Relaxed surfaces of ScNi4Zn (F-43m)

Miller indices refer to the conventional cell with roughly a = 6.7 Å. A slab's termination, or an adsorbate's site, needn't be the most stable one. Unless it was free, the lattice is the bulk crystal's, which may come from another functional.

A (110) slab with ScZn3 beyond the crystal's formula (Ni16Sc5Zn7), relaxed in r2SCAN+rVV10:
28
Lattice="4.7133 0 0 0 6.6656 0 0 0 24.3266" pbc="T T F"
Zn 1.254 4.069 7.232
Sc 4.685 0.009 7.574
Ni 3.593 4.165 7.605
Zn 2.383 1.71 7.709
Ni 0.036 2.446 8.513
Ni 2.297 5.877 8.511
Ni 1.167 0.818 9.821
Ni 3.512 0.821 9.801
Sc 2.361 3.369 9.902
Zn 4.692 5.022 9.871
Ni 4.702 2.518 10.969
Ni 2.342 5.83 10.951
Sc 4.7 0.019 12.163
Zn 2.344 1.646 12.163
Ni 1.152 4.166 12.163
Ni 3.539 4.173 12.163
Ni 4.702 2.518 13.357
Ni 2.342 5.83 13.376
Sc 2.361 3.369 14.425
Ni 1.167 0.818 14.506
Ni 3.512 0.821 14.526
Zn 4.692 5.022 14.456
Ni 0.036 2.446 15.813
Ni 2.297 5.877 15.815
Zn 2.383 1.71 16.618
Ni 3.593 4.165 16.722
Sc 4.685 0.009 16.752
Zn 1.254 4.069 17.095

A (110) slab with Ni2Sc3Zn9 beyond the crystal's formula (Ni30Sc10Zn16), relaxed in r2SCAN+rVV10:
56
Lattice="6.6656 0 0 0 9.4266 0 0 0 24.3266" pbc="T T F"
Zn 4.106 1.305 7.201
Zn 4.062 5.877 7.269
Zn 4.112 8.299 7.265
Sc 0.094 0.038 7.587
Sc 0.003 4.663 7.575
Zn 1.747 2.405 7.725
Ni 4.165 3.581 7.663
Zn 1.645 7.062 7.726
Ni 2.492 0.03 8.485
Ni 5.904 2.285 8.514
Ni 2.419 4.751 8.522
Ni 5.826 7.09 8.456
Ni 0.865 1.185 9.833
Ni 0.812 3.527 9.811
Ni 0.763 5.899 9.792
Ni 0.816 8.25 9.784
Sc 3.382 2.365 9.925
Zn 5.021 4.707 9.879
Sc 3.344 7.077 9.918
Zn 5.041 9.422 9.9
Ni 5.814 7.094 10.933
Ni 5.84 2.334 10.953
Ni 2.494 4.732 10.97
Ni 2.543 9.404 10.96
Ni 4.169 3.556 12.149
Ni 4.172 5.881 12.139
Ni 4.169 1.158 12.177
Zn 1.647 2.357 12.163
Sc 0.025 4.716 12.158
Zn 1.632 7.07 12.163
Ni 4.172 8.259 12.188
Sc 0.025 9.424 12.168
Ni 5.84 2.379 13.374
Ni 2.543 4.736 13.367
Ni 5.814 7.046 13.394
Ni 2.494 9.408 13.357
Zn 5.021 0.006 14.448
Sc 3.382 2.349 14.401
Zn 5.041 4.718 14.427
Sc 3.344 7.063 14.408
Ni 0.812 1.187 14.516
Ni 0.865 3.528 14.493
Ni 0.816 5.89 14.542
Ni 0.763 8.24 14.534
Ni 5.904 2.428 15.812
Ni 2.492 4.683 15.841
Ni 2.419 9.389 15.805
Ni 5.826 7.05 15.87
Zn 1.747 2.308 16.602
Zn 1.645 7.077 16.601
Ni 4.165 1.133 16.664
Sc 0.094 4.676 16.74
Sc 0.003 0.05 16.751
Zn 4.106 3.408 17.126
Zn 4.112 5.84 17.062
Zn 4.062 8.263 17.058

A (110) slab with Ni2Sc2Zn6 beyond the crystal's formula (Ni14Sc5Zn9), relaxed in r2SCAN+rVV10:
28
Lattice="4.7133 0 0 0 6.6656 0 0 0 24.3266" pbc="T T F"
Zn 1.177 4.111 7.309
Zn 3.536 4.111 7.309
Sc 0 0.088 7.577
Zn 2.357 1.682 7.747
Ni 0 2.458 8.497
Ni 2.357 5.865 8.463
Ni 1.181 0.807 9.804
Ni 3.532 0.807 9.804
Sc 2.357 3.354 9.94
Zn 0 5.04 9.9
Ni 2.357 5.822 10.936
Ni 0 2.515 10.964
Sc 0 0.023 12.163
Zn 2.357 1.629 12.163
Ni 1.162 4.171 12.163
Ni 3.552 4.171 12.163
Ni 0 2.515 13.362
Ni 2.357 5.822 13.39
Sc 2.357 3.354 14.386
Zn 0 5.04 14.427
Ni 1.181 0.807 14.523
Ni 3.532 0.807 14.523
Ni 0 2.458 15.829
Ni 2.357 5.865 15.864
Zn 2.357 1.682 16.58
Sc 0 0.088 16.749
Zn 1.177 4.111 17.018
Zn 3.536 4.111 17.018

A (110) slab with Ni2Sc2Zn4 beyond the crystal's formula (Ni34Sc10Zn12), relaxed in r2SCAN+rVV10:
56
Lattice="6.6656 0 0 0 9.4266 0 0 0 24.3266" pbc="T T F"
Zn 4.081 5.936 7.217
Sc 6.615 0.023 7.561
Ni 4.111 1.222 7.623
Ni 4.178 3.543 7.564
Sc 0.038 4.68 7.571
Ni 4.111 8.275 7.625
Zn 1.785 2.353 7.678
Zn 1.692 7.116 7.699
Ni 2.388 0.02 8.535
Ni 5.927 2.369 8.537
Ni 2.48 4.737 8.518
Ni 5.87 7.007 8.497
Zn 4.991 0.009 9.841
Ni 0.806 1.184 9.84
Ni 0.859 3.531 9.821
Ni 0.826 5.89 9.811
Ni 0.775 8.238 9.803
Sc 3.381 2.366 9.89
Zn 5.024 4.698 9.862
Sc 3.363 7.082 9.881
Ni 5.841 2.387 10.966
Ni 2.535 4.724 10.975
Ni 5.821 7.043 10.95
Ni 2.492 9.413 10.977
Ni 4.168 1.159 12.136
Ni 4.168 8.259 12.145
Zn 1.648 2.357 12.163
Ni 4.168 3.555 12.19
Sc 0.007 4.72 12.17
Ni 4.168 5.881 12.181
Zn 1.646 7.07 12.163
Sc 0.007 9.42 12.156
Ni 2.492 4.727 13.35
Ni 5.841 2.326 13.36
Ni 5.821 7.097 13.376
Ni 2.535 9.416 13.352
Sc 3.381 2.347 14.437
Sc 3.363 7.057 14.446
Zn 5.024 0.015 14.464
Ni 0.859 1.182 14.506
Ni 0.806 3.529 14.487
Zn 4.991 4.705 14.485
Ni 0.775 5.902 14.524
Ni 0.826 8.25 14.515
Ni 5.927 2.345 15.79
Ni 2.388 4.694 15.791
Ni 5.87 7.133 15.829
Ni 2.48 9.403 15.809
Zn 1.785 2.36 16.648
Zn 1.692 7.024 16.627
Ni 4.111 3.491 16.703
Ni 4.111 5.865 16.701
Sc 0.038 0.034 16.756
Ni 4.178 1.17 16.763
Sc 6.615 4.69 16.765
Zn 4.081 8.204 17.11

A (110) slab with Ni2ScZn beyond the crystal's formula (Ni18Sc5Zn5), relaxed in r2SCAN+rVV10:
28
Lattice="4.7133 0 0 0 6.6656 0 0 0 24.3266" pbc="T T F"
Ni 1.193 4.128 7.6
Ni 3.52 4.128 7.6
Sc 0 6.638 7.559
Zn 2.357 1.764 7.682
Ni 0 2.422 8.539
Ni 2.357 5.912 8.534
Ni 1.182 0.816 9.824
Ni 3.531 0.816 9.824
Zn 0 4.991 9.831
Sc 2.357 3.376 9.875
Ni 0 2.509 10.982
Ni 2.357 5.833 10.967
Zn 2.357 1.646 12.163
Ni 1.163 4.167 12.163
Ni 3.55 4.167 12.163
Sc 0 6.664 12.163
Ni 0 2.509 13.344
Ni 2.357 5.833 13.359
Ni 1.182 0.816 14.503
Ni 3.531 0.816 14.503
Sc 2.357 3.376 14.452
Zn 0 4.991 14.496
Ni 0 2.422 15.788
Ni 2.357 5.912 15.793
Zn 2.357 1.764 16.644
Ni 1.193 4.128 16.726
Ni 3.52 4.128 16.726
Sc 0 6.638 16.767

A (110) slab with Ni2Sc4Zn2 beyond the crystal's formula (Ni34Sc12Zn10), relaxed in r2SCAN+rVV10:
56
Lattice="6.6656 0 0 0 9.4266 0 0 0 24.3266" pbc="T T F"
Sc 4.018 5.94 6.845
Ni 4.23 3.57 7.538
Sc 6.589 0.016 7.556
Ni 4.116 1.224 7.608
Sc 0.175 4.649 7.606
Ni 4.067 8.259 7.62
Zn 1.818 2.326 7.681
Zn 1.62 7.144 7.729
Ni 2.373 0.021 8.528
Ni 5.945 2.374 8.52
Ni 5.829 6.968 8.491
Ni 2.549 4.774 8.554
Zn 4.988 0.009 9.849
Ni 0.8 1.183 9.842
Ni 0.88 3.52 9.833
Zn 5.022 4.726 9.789
Ni 0.829 5.89 9.813
Ni 0.755 8.244 9.809
Sc 3.387 2.369 9.9
Sc 3.348 7.073 9.879
Ni 5.815 7.032 10.949
Ni 5.836 2.394 10.959
Ni 2.535 4.724 11
Ni 2.491 9.414 10.962
Ni 4.169 1.158 12.132
Ni 4.165 8.258 12.135
Sc 6.659 0 12.17
Zn 1.646 2.357 12.163
Ni 4.169 3.556 12.195
Sc 6.659 4.713 12.157
Ni 4.165 5.882 12.192
Zn 1.631 7.07 12.163
Ni 2.535 9.416 13.327
Ni 5.836 2.319 13.368
Ni 2.491 4.726 13.365
Ni 5.815 7.108 13.378
Sc 3.387 2.344 14.426
Sc 3.348 7.067 14.448
Ni 0.88 1.194 14.493
Ni 0.8 3.531 14.485
Zn 4.988 4.704 14.478
Ni 0.755 5.896 14.517
Ni 0.829 8.25 14.514
Zn 5.022 9.414 14.538
Ni 5.945 2.339 15.807
Ni 2.373 4.692 15.799
Ni 5.829 7.172 15.835
Ni 2.549 9.366 15.772
Zn 1.818 2.387 16.646
Zn 1.62 6.996 16.598
Sc 0.175 0.064 16.72
Ni 4.116 3.49 16.718
Ni 4.067 5.881 16.707
Ni 4.23 1.144 16.789
Sc 6.589 4.698 16.77
Sc 4.018 8.2 17.481
